Relaxed crystal structures

Co3In2P4 (I4/mmm), relaxed in r2SCAN+rVV10:
{"group": "I4/mmm", "cell": {"a": 3.72, "c": 18.707}, "sites": [["Co", "2a", 0, 0, 0], ["Co", "4e", 0, 0, 0.3605], ["In", "4e", 0, 0, 0.2089], ["P", "8g", 0, 0.5, 0.0749]]}

Co3In2P4 (P21/m), relaxed in r2SCAN+rVV10:
{"group": "P2_1/m", "cell": {"a": 16.002, "b": 3.246, "c": 5.428, "beta": 83.45}, "sites": [["Co", "2e", 0.001, 0.25, 0.1978], ["Co", "2e", 0.1562, 0.75, 0.6482], ["Co", "2e", 0.1596, 0.25, 0.2493], ["P", "2e", 0.059, 0.25, 0.563], ["P", "2e", 0.0996, 0.75, 0.0455], ["P", "2e", 0.2206, 0.25, 0.844], ["P", "2e", 0.2476, 0.75, 0.3288], ["In", "2e", 0.3929, 0.25, -0.2127], ["In", "2e", 0.4138, 0.75, 0.2792]]}

Co3In2P4 (Pmc21), relaxed in r2SCAN+rVV10:
{"group": "Pmc2_1", "cell": {"a": 3.228, "b": 17.293, "c": 4.903}, "sites": [["Co", "2a", 0, 0.0157, 0.4996], ["Co", "2b", 0.5, 0.141, 0.498], ["Co", "2b", 0.5, 0.1743, 1.001], ["P", "2b", 0.5, 0.0551, 0.8124], ["P", "2a", 0, 0.1076, 0.1941], ["P", "2a", 0, 0.2257, 0.6699], ["P", "2b", 0.5, 0.2666, 0.3395], ["In", "2a", 0, 0.3607, 0.9676], ["In", "2b", 0.5, 0.4416, 0.4805]]}

Co3In2P4 (P21/m), relaxed in r2SCAN+rVV10:
{"group": "P2_1/m", "cell": {"a": 61.288, "b": 3.249, "c": 5.499, "beta": 88.91}, "sites": [["Co", "2e", 0.0021, 0.25, 0.2006], ["Co", "2e", 0.0383, 0.75, 0.7079], ["Co", "2e", 0.0746, 0.25, 0.2152], ["Co", "2e", 0.0787, 0.75, 0.6164], ["Co", "2e", 0.115, 0.25, 0.1237], ["Co", "2e", 0.1512, 0.75, 0.6307], ["Co", "2e", 0.1554, 0.25, 0.0323], ["Co", "2e", 0.1916, 0.75, 0.5392], ["Co", "2e", 0.2286, 0.25, 0.0444], ["Co", "2e", 0.2313, 0.75, 0.446], ["Co", "2e", 0.2698, 0.25, 0.9403], ["Co", "2e", 0.2713, 0.75, 0.5401], ["P", "2e", 0.0163, 0.25, 0.5718], ["P", "2e", 0.0244, 0.75, 0.0816], ["P", "2e", 0.0523, 0.75, 0.3343], ["P", "2e", 0.0604, 0.25, 0.844], ["P", "2e", 0.0929, 0.75, 0.9876], ["P", "2e", 0.101, 0.25, 0.4973], ["P", "2e", 0.1289, 0.25, 0.7502], ["P", "2e", 0.137, 0.75, 0.2598], ["P", "2e", 0.1694, 0.25, 0.4032], ["P", "2e", 0.1776, 0.75, 0.9134], ["P", "2e", 0.2057, 0.75, 0.1657], ["P", "2e", 0.2136, 0.25, 0.6722], ["P", "2e", 0.245, 0.75, 0.8218], ["P", "2e", 0.2555, 0.25, 0.3186], ["P", "2e", 0.2868, 0.75, 0.1518], ["P", "2e", 0.2937, 0.25, 0.6483], ["In", "2e", 0.3317, 0.75, 0.1477], ["In", "2e", 0.3367, 0.25, 0.6454], ["In", "2e", 0.3827, 0.75, 1.1284], ["In", "2e", 0.3859, 1.25, 0.6273], ["In", "2e", 0.4304, 0.75, 0.4368], ["In", "2e", 0.4293, 1.25, 0.9439], ["In", "2e", 0.476, 0.25, 0.2658], ["In", "2e", 0.4743, 0.75, -0.2324]]}

CoP2 (Pnnm), relaxed in r2SCAN+rVV10:
{"group": "Pnnm", "cell": {"a": 4.752, "b": 5.526, "c": 2.94}, "sites": [["Co", "2a", 0, 0, 0], ["P", "4g", 0.1789, 0.3713, 0]]}

Co3In2P4 (Pm), relaxed in r2SCAN+rVV10:
{"group": "Pm", "cell": {"a": 61.8, "b": 3.205, "c": 5.513, "beta": 90.21}, "sites": [["Co", "1b", 0.0233, 0.5, 0.116], ["Co", "1a", 0.0241, 0, 0.7166], ["Co", "1b", 0.0641, 0.5, 0.2196], ["Co", "1a", 0.0644, 0, 0.6178], ["Co", "1b", 0.1046, 0.5, 0.1191], ["Co", "1a", 0.1052, 0, 0.7208], ["Co", "1b", 0.1441, 0.5, 0.2271], ["Co", "1a", 0.1464, 0, 0.6253], ["Co", "1b", 0.1835, 0.5, 0.1347], ["Co", "1a", 0.2201, 0, 0.6399], ["Co", "1b", 0.257, 0.5, 0.1408], ["Co", "1a", 0.2941, 0, 0.6423], ["Co", "1b", 0.331, 0.5, 0.1444], ["Co", "1a", 0.3676, 0, 0.6422], ["Co", "1b", 0.4047, 0.5, 0.1357], ["Co", "1a", 0.407, 0, 0.738], ["Co", "1b", 0.446, 0.5, 0.2343], ["Co", "1a", 0.4465, 0, 0.633], ["Co", "1b", 0.4868, 0.5, 0.137], ["Co", "1a", 0.4868, 0, 0.738], ["Co", "1b", 0.5273, 0.5, 0.2415], ["Co", "1a", 0.5275, 0, 0.6399], ["Co", "1b", 0.5676, 0.5, 0.1423], ["Co", "1a", 0.5685, 0, 0.743], ["P", "1a", 0.0006, 0, 0.0016], ["P", "1b", 0.0075, 0.5, 0.4974], ["P", "1a", 0.0387, 0, 0.3423], ["P", "1b", 0.0492, 0.5, 0.8399], ["P", "1a", 0.0799, 0, 0.0003], ["P", "1b", 0.0894, 0.5, 0.4998], ["P", "1a", 0.1205, 0, 0.343], ["P", "1b", 0.1303, 0.5, 0.8456], ["P", "1a", 0.1617, 0, -0.0027], ["P", "1b", 0.1705, 0.5, 0.5077], ["P", "1b", 0.1981, 0.5, 0.7683], ["P", "1a", 0.2065, 0, 0.2672], ["P", "1a", 0.2341, 0, 0.0112], ["P", "1b", 0.2435, 0.5, 0.512], ["P", "1b", 0.2708, 0.5, 0.77], ["P", "1a", 0.2802, 0, 0.2703], ["P", "1a", 0.3076, 0, 0.0146], ["P", "1b", 0.317, 0.5, 0.5146], ["P", "1b", 0.3446, 0.5, 0.7727], ["P", "1a", 0.353, 0, 0.2747], ["P", "1a", 0.3806, 0, 0.0161], ["P", "1b", 0.3894, 0.5, 0.5064], ["P", "1a", 0.4208, 0, 0.3574], ["P", "1b", 0.4305, 0.5, 0.8552], ["P", "1a", 0.4617, 0, 0.0155], ["P", "1b", 0.4712, 0.5, 0.5155], ["P", "1a", 0.5023, 0, 0.3589], ["P", "1b", 0.5119, 0.5, 0.8581], ["P", "1a", 0.5426, 0, 0.0193], ["P", "1b", 0.553, 0.5, 0.5167], ["P", "1a", 0.5842, 0, 0.3617], ["P", "1b", 0.5912, 0.5, 0.8576], ["In", "1a", 0.6287, 0, 0.3688], ["In", "1b", 0.6339, 0.5, 0.8665], ["In", "1a", 0.6791, 0, 0.3678], ["In", "1b", 0.683, 0.5, 0.8685], ["In", "1a", 0.7272, 0, 0.0239], ["In", "1b", 0.7254, 0.5, 0.5158], ["In", "1a", 0.7699, 0, 0.6794], ["In", "1b", 0.7727, 0.5, 0.1814], ["In", "1a", 0.8191, 0, 0.6776], ["In", "1b", 0.8219, 0.5, 0.1796], ["In", "1a", 0.8663, 0, 0.343], ["In", "1b", 0.8646, 0.5, 0.835], ["In", "1a", 0.9088, 0, -0.0098], ["In", "1b", 0.9126, 0.5, 0.4908], ["In", "1a", 0.9578, 0, -0.0075], ["In", "1b", 0.963, 0.5, 0.49]]}

Co3In2P4 (P21/m), relaxed in r2SCAN+rVV10:
{"group": "P2_1/m", "cell": {"a": 60.654, "b": 3.32, "c": 5.57, "beta": 89.78}, "sites": [["Co", "2e", 0.0348, 0.75, 0.3782], ["Co", "2e", 0.0361, 0.25, 0.9466], ["Co", "2e", 0.0767, 0.75, 0.4565], ["Co", "2e", 0.0775, 0.25, 0.868], ["Co", "2e", 0.1182, 0.75, 0.3773], ["Co", "2e", 0.1194, 0.25, 0.9467], ["Co", "2e", 0.1891, 0.75, 0.7009], ["Co", "2e", 0.1901, 0.25, 0.2712], ["Co", "2e", 0.231, 0.75, 0.7842], ["Co", "2e", 0.2316, 0.25, 0.1927], ["Co", "2e", 0.272, 0.75, 0.6909], ["Co", "2e", 0.2729, 0.25, 0.2826], ["P", "2e", 0.0148, 0.25, 0.2537], ["P", "2e", 0.021, 0.75, 0.7475], ["P", "2e", 0.0529, 0.25, 0.5785], ["P", "2e", 0.0613, 0.75, 0.0808], ["P", "2e", 0.0929, 0.25, 0.2436], ["P", "2e", 0.1014, 0.75, 0.7458], ["P", "2e", 0.1332, 0.25, 0.5771], ["P", "2e", 0.1395, 0.75, 0.0705], ["P", "2e", 0.169, 0.25, 0.578], ["P", "2e", 0.1753, 0.75, 0.0708], ["P", "2e", 0.2073, 0.25, 0.9031], ["P", "2e", 0.2158, 0.75, 0.4055], ["P", "2e", 0.2469, 0.25, 0.5682], ["P", "2e", 0.2571, 0.75, 0.0651], ["P", "2e", 0.2885, 0.25, 0.901], ["P", "2e", 0.295, 0.75, 0.3961], ["In", "2e", 0.3335, 0.25, 0.9004], ["In", "2e", 0.3381, 0.75, 0.3969], ["In", "2e", 0.3846, 0.25, 0.9165], ["In", "2e", 0.3875, 0.75, 0.4176], ["In", "2e", 0.4313, 0.25, 0.5805], ["In", "2e", 0.4305, 0.75, 0.0734], ["In", "2e", 0.4748, 0.25, 0.2451], ["In", "2e", 0.4758, 0.75, 0.7455]]}

Co3In2P4 (P-4m2), relaxed in r2SCAN+rVV10:
{"group": "P-4m2", "cell": {"a": 3.877, "c": 10.73}, "sites": [["Co", "1a", 0, 0, 0], ["Co", "1b", 0.5, 0.5, 0], ["Co", "1c", 0.5, 0.5, 0.5], ["In", "2e", 0, 0, 0.2656], ["P", "2g", 0, 0.5, 0.0975], ["P", "2g", 0, 0.5, 0.5837]]}

Co3P4 (C2/m), relaxed in r2SCAN+rVV10:
{"group": "C2/m", "cell": {"a": 10.528, "b": 3.245, "c": 5.509, "beta": 116.86}, "sites": [["Co", "2a", 0, 0, 0], ["Co", "4i", 0.7365, 0, 0.6893], ["P", "4i", 0.0911, 0, 0.4491], ["P", "4i", 0.6441, 0, -0.0165]]}

Co3In2P4 (P21/c), relaxed in r2SCAN+rVV10:
{"group": "P2_1/c", "cell": {"a": 35.171, "b": 4.876, "c": 6.338, "beta": 90.76}, "sites": [["Co", "4e", 0.0392, 0.0002, 0.1235], ["Co", "4e", 0.1067, 0.0105, 0.3294], ["Co", "4e", 0.1885, 0.0009, 0.6206], ["Co", "4e", 0.1911, 0.5003, 0.5354], ["Co", "4e", 0.2661, 0.0103, 0.8689], ["Co", "4e", 0.2716, 0.4991, 0.7903], ["In", "4e", 0.3381, 0.7327, 0.3428], ["In", "4e", 0.3813, 0.236, 0.0957], ["In", "4e", 0.4307, 0.7338, 0.8728], ["In", "4e", 0.4759, 0.2443, 0.1218], ["P", "4e", 0.0092, 0.6851, 0.9056], ["P", "4e", 0.0629, 0.1664, 0.8269], ["P", "4e", 0.0828, 0.6786, 0.124], ["P", "4e", 0.1374, 0.2391, 0.0784], ["P", "4e", 0.1624, 0.6958, 0.8251], ["P", "4e", 0.2161, 0.1882, 0.3309], ["P", "4e", 0.2463, 0.6887, 0.076], ["P", "4e", 0.2979, 0.191, 0.5845]]}
